Relaxed structures: RaCrS2

The outermost plane of S on both faces of a (001) film of RaCrS2 was replaced by O, Se or Te. The film has 8 atoms in its cell. They relaxed, at the in-plane lattice that an earlier step gave it.

A (001) film of RaCrS2, about 9 Å thick (on the ordered crystal's own axes), spin-polarized, relaxed in PBEsol:
8
Lattice="4.5973 0 0 0 4.5973 0 0 0 19.271" pbc="T T F"
S 2.299 0 6.514
Ra 0 2.299 6.917
Cr 2.299 0 8.864
S 0 0 9.635
S 2.299 2.299 9.635
Cr 0 2.299 10.407
Ra 2.299 0 12.354
S 0 2.299 12.757

A (001) film of RaCrS2, about 9 Å thick (on the ordered crystal's own axes), spin-polarized, relaxed in r2SCAN:
8
Lattice="4.5973 0 0 0 4.5973 0 0 0 19.271" pbc="T T F"
S 2.299 0 6.414
Ra 0 2.299 6.804
Cr 2.299 0 8.84
S 0 0 9.635
S 2.299 2.299 9.635
Cr 0 2.299 10.431
Ra 2.299 0 12.467
S 0 2.299 12.857

A (001) film of RaCrS2, about 9 Å thick (on the ordered crystal's own axes), with O for the outermost S, spin-polarized, relaxed in PBEsol:
8
Lattice="4.5973 0 0 0 4.5973 0 0 0 19.2444" pbc="T T F"
O 2.299 0 6.946
Ra 0 2.299 7.114
Cr 2.299 0 8.79
S 0 0 9.622
S 2.299 2.299 9.622
Cr 0 2.299 10.454
Ra 2.299 0 12.13
O 0 2.299 12.298

A (001) film of RaCrS2, about 9 Å thick (on the ordered crystal's own axes), with O for the outermost S, spin-polarized, relaxed in r2SCAN:
8
Lattice="4.5973 0 0 0 4.5973 0 0 0 19.2444" pbc="T T F"
O 2.299 0 6.869
Ra 0 2.299 7.011
Cr 2.299 0 8.778
S 0 0 9.622
S 2.299 2.299 9.622
Cr 0 2.299 10.466
Ra 2.299 0 12.233
O 0 2.299 12.376

A (001) film of RaCrS2, about 9 Å thick (on the ordered crystal's own axes), with Se for the outermost S, spin-polarized, relaxed in PBEsol:
8
Lattice="4.5973 0 0 0 4.5973 0 0 0 19.2444" pbc="T T F"
Se 2.299 0 6.347
Ra 0 2.299 6.892
Cr 2.299 0 8.851
S 0 0 9.622
S 2.299 2.299 9.622
Cr 0 2.299 10.393
Ra 2.299 0 12.353
Se 0 2.299 12.897

A (001) film of RaCrS2, about 9 Å thick (on the ordered crystal's own axes), with Se for the outermost S, spin-polarized, relaxed in r2SCAN:
8
Lattice="4.5973 0 0 0 4.5973 0 0 0 19.2444" pbc="T T F"
Se 2.299 0 6.245
Ra 0 2.299 6.778
Cr 2.299 0 8.829
S 0 0 9.622
S 2.299 2.299 9.622
Cr 0 2.299 10.415
Ra 2.299 0 12.467
Se 0 2.299 12.999

A (001) film of RaCrS2, about 9 Å thick (on the ordered crystal's own axes), with Te for the outermost S, spin-polarized, relaxed in PBEsol:
8
Lattice="4.5973 0 0 0 4.5973 0 0 0 19.2444" pbc="T T F"
Te 2.299 0 6.061
Ra 0 2.299 6.96
Cr 2.299 0 8.814
S 0 0 9.622
S 2.299 2.299 9.622
Cr 0 2.299 10.43
Ra 2.299 0 12.285
Te 0 2.299 13.183

A (001) film of RaCrS2, about 9 Å thick (on the ordered crystal's own axes), with Te for the outermost S, spin-polarized, relaxed in r2SCAN:
8
Lattice="4.5973 0 0 0 4.5973 0 0 0 19.2444" pbc="T T F"
Te 2.299 0 5.941
Ra 0 2.299 6.861
Cr 2.299 0 8.791
S 0 0 9.622
S 2.299 2.299 9.622
Cr 0 2.299 10.454
Ra 2.299 0 12.384
Te 0 2.299 13.304
